Relaxed structures: P63/mmc Mg(10-11) on Pm-3m CsBr(110)

7 cells of Mg(10-11) on 5 of CsBr(110), with [2-1-1-3] along [1-10]; the film is strained by +1.0% and −1.6% in the plane and +0.2% along its normal. The learned potential PET-MAD placed the film on the substrate, for up to three pairs of terminations. DFT then relaxed up to 6 Å on each side of the interface, with the rest of the substrate held and the rest of the film rigid, and the same atoms of each slab alone.

The interface (Br30Cs30Mg70), relaxed in r2SCAN+rVV10:
130
Lattice="0 6.04 0 -21.3545 0 0 0 0 43.2" pbc="T T F"
Cs -17.083 3.019 7.319
Cs -12.812 3.019 7.319
Cs -8.541 3.019 7.319
Cs -4.271 3.019 7.319
Cs 0 3.019 7.319
Br -19.22 6.035 7.306
Br -14.949 6.035 7.306
Br -10.678 6.035 7.306
Br -6.407 6.035 7.306
Br -2.136 6.035 7.306
Cs -21.344 0.009 10.329
Cs -17.073 0.009 10.329
Cs -12.802 0.009 10.329
Cs -8.531 0.009 10.329
Cs -4.26 0.009 10.329
Br -19.228 3.018 10.323
Br -14.957 3.018 10.323
Br -10.686 3.018 10.323
Br -6.415 3.018 10.323
Br -2.144 3.018 10.323
Br -19.219 0 13.359
Br -14.948 0 13.359
Br -10.677 0 13.359
Br -6.406 0 13.359
Br -2.135 0 13.359
Cs -17.084 3.02 13.359
Cs -12.813 3.02 13.359
Cs -8.542 3.02 13.359
Cs -4.271 3.02 13.359
Cs 0 3.02 13.359
Cs -17.084 0 16.379
Cs -12.813 0 16.379
Cs -8.542 0 16.379
Cs -4.271 0 16.379
Cs 0 0 16.379
Br -19.219 3.02 16.379
Br -14.948 3.02 16.379
Br -10.677 3.02 16.379
Br -6.406 3.02 16.379
Br -2.135 3.02 16.379
Br -19.203 0.033 19.336
Br -6.419 6.005 19.327
Br -2.134 0.015 19.396
Cs -17.072 3.043 19.392
Cs -12.801 2.98 19.441
Cs -8.549 2.961 19.382
Cs -4.268 3.011 19.387
Cs -0.004 3.054 19.394
Br -14.93 6.031 19.438
Br -10.689 5.982 19.423
Br -6.418 2.953 22.246
Cs -21.323 0.096 22.289
Br -19.2 3.101 22.274
Cs -4.319 6.01 22.283
Cs -17.11 0.091 22.366
Cs -8.496 5.89 22.354
Cs -12.792 5.959 22.397
Br -10.691 2.838 22.585
Br -14.809 2.989 22.671
Br -2.182 3.078 22.677
Mg -10.898 2.532 25.468
Mg -14.118 3.274 25.492
Mg -2.518 3.002 25.607
Mg -7.84 1.69 25.931
Mg -17.145 4.187 25.936
Mg -4.813 0.853 25.995
Mg -20.131 5.082 25.95
Mg -1.811 6.038 25.97
Mg -20.865 2.041 26.249
Mg -5.633 3.858 26.175
Mg -14.855 0.214 26.268
Mg -17.871 1.142 26.309
Mg -8.706 4.674 26.292
Mg -11.796 5.439 26.252
Mg -12.8 1.72 28.125
Mg -9.778 0.85 28.241
Mg -15.831 2.538 28.229
Mg -0.665 4.239 28.247
Mg -18.932 3.387 28.318
Mg -3.655 5.114 28.284
Mg -6.699 6.01 28.312
Mg -19.747 0.386 28.746
Mg -1.436 1.279 28.71
Mg -4.432 2.159 28.705
Mg -7.485 3.006 28.72
Mg -10.565 3.847 28.678
Mg -13.623 4.715 28.696
Mg -16.682 5.567 28.751
Mg -11.617 0.04 30.754
Mg -14.667 0.903 30.754
Mg -17.718 1.766 30.754
Mg -20.768 2.628 30.754
Mg -2.465 3.491 30.754
Mg -5.515 4.354 30.754
Mg -8.566 5.217 30.754
Mg -3.281 0.488 31.158
Mg -6.332 1.351 31.158
Mg -9.383 2.214 31.158
Mg -12.433 3.077 31.158
Mg -15.484 3.94 31.158
Mg -18.535 4.803 31.158
Mg -0.231 5.665 31.158
Mg -16.532 0.106 33.165
Mg -19.583 0.969 33.165
Mg -1.279 1.832 33.165
Mg -4.33 2.695 33.165
Mg -7.38 3.558 33.165
Mg -10.431 4.421 33.165
Mg -13.482 5.284 33.165
Mg -8.185 0.551 33.596
Mg -11.236 1.413 33.596
Mg -14.286 2.276 33.596
Mg -17.337 3.139 33.596
Mg -20.387 4.002 33.596
Mg -2.084 4.865 33.596
Mg -5.134 5.728 33.596
Mg -0.088 0.176 35.626
Mg -3.139 1.039 35.626
Mg -6.19 1.902 35.626
Mg -9.241 2.764 35.626
Mg -12.291 3.627 35.626
Mg -15.342 4.49 35.626
Mg -18.392 5.353 35.626
Mg -13.092 0.59 35.989
Mg -16.142 1.453 35.989
Mg -19.193 2.316 35.989
Mg -0.889 3.179 35.989
Mg -3.94 4.042 35.989
Mg -6.99 4.904 35.989
Mg -10.041 5.767 35.989

The strained slab of P63/mmc Mg(10-11) alone (Mg70), relaxed in r2SCAN+rVV10:
70
Lattice="0 6.04 0 -21.3545 0 0 0 0 24" pbc="T T F"
Mg -4.84 0.752 6.909
Mg -7.891 1.615 6.909
Mg -10.942 2.478 6.909
Mg -13.992 3.341 6.909
Mg -17.043 4.203 6.909
Mg -20.093 5.066 6.909
Mg -1.79 5.929 6.909
Mg -14.798 0.297 7.271
Mg -17.848 1.16 7.271
Mg -20.899 2.022 7.271
Mg -2.595 2.885 7.271
Mg -5.646 3.748 7.271
Mg -8.696 4.611 7.271
Mg -11.747 5.474 7.271
Mg -9.752 0.784 9.32
Mg -12.803 1.647 9.32
Mg -15.853 2.51 9.32
Mg -18.904 3.373 9.32
Mg -0.6 4.236 9.32
Mg -3.651 5.099 9.32
Mg -6.701 5.961 9.32
Mg -19.713 0.373 9.752
Mg -1.409 1.236 9.752
Mg -4.46 2.098 9.752
Mg -7.511 2.961 9.752
Mg -10.561 3.824 9.752
Mg -13.612 4.687 9.752
Mg -16.663 5.55 9.752
Mg -14.661 0.862 11.796
Mg -17.712 1.724 11.796
Mg -20.762 2.587 11.796
Mg -2.458 3.45 11.796
Mg -5.509 4.313 11.796
Mg -8.56 5.176 11.796
Mg -11.61 6.039 11.796
Mg -3.275 0.447 12.199
Mg -6.326 1.31 12.199
Mg -9.376 2.173 12.199
Mg -12.427 3.036 12.199
Mg -15.478 3.898 12.199
Mg -18.528 4.761 12.199
Mg -0.224 5.624 12.199
Mg -16.526 0.065 14.206
Mg -19.577 0.928 14.206
Mg -1.273 1.791 14.206
Mg -4.324 2.654 14.206
Mg -7.374 3.517 14.206
Mg -10.425 4.38 14.206
Mg -13.476 5.242 14.206
Mg -8.179 0.509 14.638
Mg -11.229 1.372 14.638
Mg -14.28 2.235 14.638
Mg -17.331 3.098 14.638
Mg -20.381 3.961 14.638
Mg -2.077 4.824 14.638
Mg -5.128 5.687 14.638
Mg -0.082 0.135 16.668
Mg -3.133 0.998 16.668
Mg -6.184 1.861 16.668
Mg -9.234 2.723 16.668
Mg -12.285 3.586 16.668
Mg -15.335 4.449 16.668
Mg -18.386 5.312 16.668
Mg -13.085 0.549 17.031
Mg -16.136 1.412 17.031
Mg -19.187 2.275 17.031
Mg -0.883 3.138 17.031
Mg -3.934 4 17.031
Mg -6.984 4.863 17.031
Mg -10.035 5.726 17.031
